Relaxed structures from a DFT study of the reaction SiH4(g) + Cl* → H* + SiH3Cl(g) (exchange with a surface group; the two bonds swap partners) at a surface Si atom that is rebonded to a step on Cl-covered Si(001)-2×1 with rebonded SB steps

They can include metastable forms and reference structures, such as a clean host or a free molecule. Learned potentials proposed many of the starting structures, and made any amorphous part.

A slab (Cl28H68Si205), relaxed in r2SCAN+rVV10 with the first 128 atoms held:
301
Lattice="15.3748 0 0 0 30.7495 0 0 0 25" pbc="T T F"
H 1.922 0.789 6
H 5.766 0.789 6
H 9.609 0.789 6
H 13.453 0.789 6
H 1.922 3.055 6
H 5.766 3.055 6
H 9.609 3.055 6
H 13.453 3.055 6
H 1.922 4.633 6
H 5.766 4.633 6
H 9.609 4.633 6
H 13.453 4.633 6
H 1.922 6.899 6
H 5.766 6.899 6
H 9.609 6.899 6
H 13.453 6.899 6
H 1.922 8.476 6
H 5.766 8.476 6
H 9.609 8.476 6
H 13.453 8.476 6
H 1.922 10.742 6
H 5.766 10.742 6
H 9.609 10.742 6
H 13.453 10.742 6
H 1.922 12.32 6
H 5.766 12.32 6
H 9.609 12.32 6
H 13.453 12.32 6
H 1.922 14.586 6
H 5.766 14.586 6
H 9.609 14.586 6
H 13.453 14.586 6
H 1.922 16.164 6
H 5.766 16.164 6
H 9.609 16.164 6
H 13.453 16.164 6
H 1.922 18.43 6
H 5.766 18.43 6
H 9.609 18.43 6
H 13.453 18.43 6
H 1.922 20.007 6
H 5.766 20.007 6
H 9.609 20.007 6
H 13.453 20.007 6
H 1.922 22.273 6
H 5.766 22.273 6
H 9.609 22.273 6
H 13.453 22.273 6
H 1.922 23.851 6
H 5.766 23.851 6
H 9.609 23.851 6
H 13.453 23.851 6
H 1.922 26.117 6
H 5.766 26.117 6
H 9.609 26.117 6
H 13.453 26.117 6
H 1.922 27.695 6
H 5.766 27.695 6
H 9.609 27.695 6
H 13.453 27.695 6
H 1.922 29.961 6
H 5.766 29.961 6
H 9.609 29.961 6
H 13.453 29.961 6
Si 1.922 1.922 6.968
Si 5.766 1.922 6.968
Si 9.609 1.922 6.968
Si 13.453 1.922 6.968
Si 1.922 5.766 6.968
Si 5.766 5.766 6.968
Si 9.609 5.766 6.968
Si 13.453 5.766 6.968
Si 1.922 9.609 6.968
Si 5.766 9.609 6.968
Si 9.609 9.609 6.968
Si 13.453 9.609 6.968
Si 1.922 13.453 6.968
Si 5.766 13.453 6.968
Si 9.609 13.453 6.968
Si 13.453 13.453 6.968
Si 1.922 17.297 6.968
Si 5.766 17.297 6.968
Si 9.609 17.297 6.968
Si 13.453 17.297 6.968
Si 1.922 21.14 6.968
Si 5.766 21.14 6.968
Si 9.609 21.14 6.968
Si 13.453 21.14 6.968
Si 1.922 24.984 6.968
Si 5.766 24.984 6.968
Si 9.609 24.984 6.968
Si 13.453 24.984 6.968
Si 1.922 28.828 6.968
Si 5.766 28.828 6.968
Si 9.609 28.828 6.968
Si 13.453 28.828 6.968
Si 0 1.922 8.327
Si 3.844 1.922 8.327
Si 7.687 1.922 8.327
Si 11.531 1.922 8.327
Si 0 5.766 8.327
Si 3.844 5.766 8.327
Si 7.687 5.766 8.327
Si 11.531 5.766 8.327
Si 0 9.609 8.327
Si 3.844 9.609 8.327
Si 7.687 9.609 8.327
Si 11.531 9.609 8.327
Si 0 13.453 8.327
Si 3.844 13.453 8.327
Si 7.687 13.453 8.327
Si 11.531 13.453 8.327
Si 0 17.297 8.327
Si 3.844 17.297 8.327
Si 7.687 17.297 8.327
Si 11.531 17.297 8.327
Si 0 21.14 8.327
Si 3.844 21.14 8.327
Si 7.687 21.14 8.327
Si 11.531 21.14 8.327
Si 0 24.984 8.327
Si 3.844 24.984 8.327
Si 7.687 24.984 8.327
Si 11.531 24.984 8.327
Si 0 28.828 8.327
Si 3.844 28.828 8.327
Si 7.687 28.828 8.327
Si 11.531 28.828 8.327
Si 0 3.844 9.632
Si 3.844 3.844 9.632
Si 7.687 3.844 9.632
Si 11.531 3.844 9.632
Si 3.861 11.529 9.619
Si 7.671 11.529 9.619
Si 11.548 11.529 9.619
Si 15.36 11.53 9.619
Si 3.86 26.909 9.619
Si 7.671 26.909 9.619
Si 11.547 26.909 9.619
Si 15.358 26.909 9.619
Si 3.869 15.38 9.671
Si 7.661 15.38 9.672
Si 11.554 15.38 9.67
Si 15.353 15.38 9.671
Si 3.876 19.219 9.708
Si 7.655 19.219 9.707
Si 11.563 19.219 9.708
Si 15.341 19.219 9.707
Si 3.868 23.056 9.669
Si 7.663 23.056 9.669
Si 11.555 23.056 9.669
Si 15.35 23.056 9.669
Si 3.846 7.719 9.788
Si 7.686 7.718 9.788
Si 11.534 7.719 9.788
Si 15.372 7.718 9.788
Si 3.846 30.718 9.789
Si 7.686 30.718 9.789
Si 11.533 30.718 9.789
Si 15.373 30.717 9.789
Si 1.924 11.522 10.885
Si 9.61 11.518 10.885
Si 1.922 26.922 10.885
Si 9.609 26.921 10.885
Si 1.922 3.844 10.953
Si 5.766 3.843 10.954
Si 9.609 3.843 10.953
Si 13.453 3.844 10.954
Si 5.766 11.589 10.96
Si 13.454 11.587 10.957
Si 1.924 15.385 10.958
Si 9.608 15.387 10.956
Si 1.92 19.221 10.999
Si 9.609 19.219 11.002
Si 1.921 23.048 10.953
Si 9.609 23.048 10.954
Si 5.765 26.85 10.957
Si 13.453 26.85 10.957
Si 5.764 15.422 11.078
Si 13.453 15.43 11.07
Si 5.765 23.008 11.071
Si 13.453 23.008 11.071
Si 1.921 7.764 11.221
Si 5.766 7.781 11.232
Si 9.61 7.766 11.223
Si 13.453 7.784 11.234
Si 5.766 19.219 11.165
Si 13.452 19.22 11.166
Si 1.922 30.67 11.224
Si 5.766 30.652 11.234
Si 9.609 30.67 11.225
Si 13.453 30.653 11.234
Si 1.933 13.416 12.201
Si 9.605 13.417 12.191
Si 1.921 25.019 12.186
Si 9.609 25.019 12.186
Si 13.454 13.475 12.34
Si 1.918 17.279 12.302
Si 9.609 17.276 12.307
Si 1.921 21.162 12.307
Si 9.609 21.161 12.308
Si 5.765 24.962 12.341
Si 13.453 24.962 12.342
Si 1.921 1.991 12.424
Si 5.766 1.985 12.422
Si 9.609 1.991 12.424
Si 13.453 1.986 12.423
Si 1.922 5.696 12.425
Si 5.765 5.701 12.423
Si 9.609 5.696 12.424
Si 13.453 5.702 12.422
Si 5.762 13.469 12.359
Si 1.917 9.845 12.512
Si 9.612 9.845 12.519
Si 5.77 9.87 12.54
Si 13.454 9.874 12.547
Si 5.767 17.274 12.544
Si 13.452 17.276 12.545
Si 5.765 21.162 12.546
Si 13.452 21.163 12.547
Si 1.922 28.592 12.524
Si 5.766 28.563 12.547
Si 9.609 28.591 12.524
Si 13.453 28.563 12.547
Si -0.001 2.63 13.632
Si 3.845 2.628 13.631
Si 7.686 2.63 13.632
Si 11.533 2.631 13.632
Si -0.001 5.057 13.632
Si 3.845 5.054 13.633
Si 7.686 5.057 13.632
Si 11.533 5.057 13.632
Si 0.052 13.131 13.583
Si 3.795 13.119 13.617
Si 7.739 13.125 13.597
Si 11.48 13.131 13.582
Si 0.052 25.306 13.583
Si 3.792 25.306 13.582
Si 7.739 25.305 13.582
Si 11.479 25.306 13.583
Si 0.021 10.628 13.734
Si 3.823 10.6 13.726
Si 7.71 10.617 13.734
Si 11.513 10.628 13.734
Si 0.019 27.809 13.735
Si 3.824 27.809 13.735
Si 7.706 27.809 13.735
Si 11.512 27.809 13.735
Si 0.103 17.183 13.799
Si 3.737 17.187 13.788
Si 7.792 17.18 13.799
Si 11.427 17.181 13.8
Si 0.104 21.257 13.8
Si 3.739 21.258 13.799
Si 7.791 21.256 13.801
Si 11.426 21.257 13.801
Si 0.697 15.068 14.902
Si 3.136 15.085 14.902
Si 8.394 15.069 14.906
Si 10.834 15.066 14.902
Si 0.702 23.372 14.904
Si 3.142 23.372 14.903
Si 8.388 23.371 14.904
Si 10.829 23.371 14.904
Si 0.705 19.219 14.977
Si 3.138 19.22 14.975
Si 8.392 19.218 14.977
Si 10.825 19.218 14.978
Cl 0 1.915 15.565
Cl 3.844 1.91 15.563
Cl 7.687 1.915 15.565
Cl 11.531 1.914 15.565
Cl 0 5.774 15.565
Cl 3.844 5.76 15.569
Cl 7.687 5.772 15.565
Cl 11.531 5.774 15.564
Cl 3.805 9.788 15.627
Cl 0.024 9.937 15.679
Cl 7.724 9.886 15.663
Cl 11.515 9.935 15.679
Cl 0.018 28.502 15.679
Cl 3.826 28.501 15.679
Cl 7.705 28.501 15.68
Cl 11.513 28.502 15.679
H 5.598 12.494 16.312
Cl 0.04 15.093 16.857
Cl 7.752 15.122 16.865
Cl 11.495 15.092 16.855
Cl 3.779 15.228 16.859
Cl 0.035 19.218 16.927
Cl 3.811 19.225 16.924
Cl 7.722 19.218 16.927
Cl 11.495 19.218 16.928
Cl 0.043 23.346 16.858
Cl 3.802 23.346 16.857
Cl 7.729 23.346 16.858
Cl 11.488 23.346 16.858
Si 5.229 12.186 17.722
H 3.754 12.138 17.84
H 5.804 10.874 18.099
H 5.77 13.242 18.607
